Relaxed structures: Gd3Si5 on CdS(0001)

The contact is strained to fit the semiconductor's face, in one or more orientations, and the learned potential PET-MAD chose the terminations. DFT then relaxed each cell, with the semiconductor's middle held.

A periodic cell with two interfaces (Cd49Gd37S58Si45), relaxed in r2SCAN:
189
Lattice="-2.0852 10.8349 0 -8.3407 -7.2232 0 -0.3935 -6.2365 40.7229" pbc="T T T"
S -8.341 -4.816 1.277
S -6.255 -1.204 1.277
S -2.085 -1.204 1.277
S -8.341 2.408 1.277
S -4.17 2.408 1.277
S -6.255 6.019 1.277
S -2.085 6.019 1.277
Cd -8.341 -7.223 2.111
Cd -6.255 -3.612 2.111
Cd -8.341 0 2.111
Cd -4.17 0 2.111
Cd -6.255 3.612 2.111
Cd -2.085 3.612 2.111
Cd -4.17 7.223 2.111
S -8.341 -7.223 4.666
S -6.255 -3.612 4.666
S -8.341 0 4.666
S -4.17 0 4.666
S -6.255 3.612 4.666
S -2.085 3.612 4.666
S -4.17 7.223 4.666
Cd -8.341 -4.816 5.5
Cd -6.255 -1.204 5.5
Cd -2.085 -1.204 5.5
Cd -8.341 2.408 5.5
Cd -4.17 2.408 5.5
Cd -6.255 6.019 5.5
Cd -2.085 6.019 5.5
S -8.344 -4.856 8.009
S -2.05 -1.277 8.022
S -6.274 -1.192 8.006
S -8.411 2.404 8.023
S -6.218 6.019 8.01
S -2.052 6.068 8.017
S -4.158 2.393 8.214
Cd -6.25 -3.624 8.721
Cd -6.332 3.626 8.828
Cd -4.151 -0.108 8.86
Cd -2.006 3.665 8.861
Cd -8.387 -7.266 9.007
Cd -8.357 0.042 8.991
Cd -4.111 7.196 9.014
S -2.08 8.449 11.107
S -3.5 -1.052 11.23
S -6.949 0.011 11.223
S -7.403 3.57 11.232
S -1.397 4.702 11.197
S -4.771 5.942 11.247
S -6.265 -3.601 11.266
S -0.777 1.128 11.259
Gd -7.543 -7.63 12.794
Gd -2.078 -2.784 12.778
Gd -9.089 -0.384 12.8
Gd -4.838 -5.196 12.851
Gd -8.341 -4.091 12.877
Gd -5.532 -1.603 12.863
Gd -2.819 0.846 12.999
Gd -6.318 1.893 12.981
Gd -3.342 4.465 12.975
Si -6.937 -5.644 14.978
Si -4.138 -3.225 14.976
Si -4.872 0.36 15.043
Si -8.339 1.578 15.009
Si -2.045 2.792 15.038
Si -2.791 6.429 15
Si -6.527 -3.284 15.112
Si -9.286 -2.313 15.096
Si -0.288 -2.059 15.067
Si -3.004 -1.127 15.111
Si -7.124 -0.494 15.111
Si -0.824 0.723 15.12
Si -4.422 2.707 15.076
Si -7.188 3.689 15.127
Si -5.025 5.536 15.133
Gd -7.484 -7.611 17.244
Gd -4.953 -5.113 17.25
Gd -9.13 -0.296 17.248
Gd -2.859 0.899 17.245
Gd -6.288 1.859 17.236
Gd -3.319 4.428 17.226
Gd -8.368 -4.163 17.251
Gd -2.122 -2.956 17.252
Gd -5.409 -1.597 17.258
Si -8.626 -9.298 19.408
Si -5.087 -7.15 19.405
Si -9.177 -6.477 19.41
Si -6.937 -5.637 19.408
Si -2.919 -5.278 19.404
Si -6.546 -3.281 19.416
Si -4.155 -3.227 19.406
Si -9.252 -2.332 19.407
Si -3.012 -1.127 19.409
Si -7.091 -0.451 19.407
Si -4.854 0.398 19.404
Si -8.324 1.597 19.41
Si -4.461 2.752 19.4
Si -2.07 2.802 19.401
Si -2.765 6.405 19.407
Gd -7.5 -7.615 21.584
Gd -4.942 -5.136 21.572
Gd -8.381 -4.18 21.56
Gd -2.113 -2.967 21.574
Gd -5.407 -1.582 21.563
Gd -9.109 -0.302 21.579
Gd -2.856 0.904 21.563
Gd -6.293 1.869 21.583
Gd -3.326 4.428 21.579
Si -8.613 -9.321 23.732
Si -5.093 -7.151 23.742
Si -9.197 -6.489 23.72
Si -2.917 -5.285 23.723
Si -6.523 -3.309 23.651
Si -9.248 -2.339 23.684
Si -3.007 -1.115 23.7
Si -7.079 -0.425 23.71
Si -4.486 2.783 23.734
Si -6.943 -5.656 23.811
Si -4.139 -3.241 23.754
Si -4.842 0.432 23.757
Si -8.325 1.6 23.816
Si -2.091 2.803 23.792
Si -2.76 6.379 23.79
Gd -5.358 -1.598 25.731
Gd -8.345 -4.076 25.839
Gd -4.899 -5.169 25.918
Gd -2.083 -2.91 25.86
Gd -9.113 -0.383 25.864
Gd -2.837 0.88 25.908
Gd -6.273 1.938 25.901
Gd -3.44 4.402 25.926
Gd -7.592 -7.65 25.957
S -6.263 -3.413 27.416
S -9.039 -6.051 27.647
S -9.721 -2.494 27.592
S -3.339 -1.188 27.582
S -8.321 -9.715 27.768
S -5.594 -7.2 27.754
S -2.802 -4.848 27.756
S -4.181 2.442 27.904
Cd -6.839 -0.241 28.144
Cd -2.109 -2.789 29.209
Cd -3.631 -6.732 29.32
Cd -6.967 -5.354 29.368
Gd -1.878 2.811 29.4
Cd -9.138 -0.453 29.666
Cd -7.199 -2.566 29.933
Cd -4.805 -0.775 29.917
S -8.87 -6.134 31.621
S -2.454 4.593 31.582
S -4.507 -6.277 31.675
S -2.421 -2.632 31.692
S -6.687 -9.754 31.825
S -4.464 1.078 31.777
S -6.581 -2.543 32.431
Cd -6.76 -7.337 32.623
Cd -8.678 -11.058 32.703
Cd -4.471 -3.889 32.652
Cd -8.756 -3.828 32.722
Cd -2.444 -0.186 32.702
Cd -6.633 0.009 32.703
Cd -4.484 3.46 32.716
S -8.734 -11.052 35.223
S -6.649 -7.44 35.223
S -8.734 -3.829 35.223
S -4.564 -3.829 35.223
S -6.649 -0.217 35.223
S -2.479 -0.217 35.223
S -4.564 3.395 35.223
Cd -6.649 -9.848 36.057
Cd -8.734 -6.236 36.057
Cd -4.564 -6.236 36.057
Cd -6.649 -2.625 36.057
Cd -2.479 -2.625 36.057
Cd -4.564 0.987 36.057
Cd -2.479 4.598 36.057
S -6.649 -9.848 38.611
S -8.734 -6.236 38.611
S -4.564 -6.236 38.611
S -6.649 -2.625 38.611
S -2.479 -2.625 38.611
S -4.564 0.987 38.611
S -2.479 4.598 38.611
Cd -8.734 -11.052 39.446
Cd -6.649 -7.44 39.446
Cd -2.479 -7.44 39.446
Cd -8.734 -3.829 39.446
Cd -4.564 -3.829 39.446
Cd -6.649 -0.217 39.446
Cd -2.479 -0.217 39.446
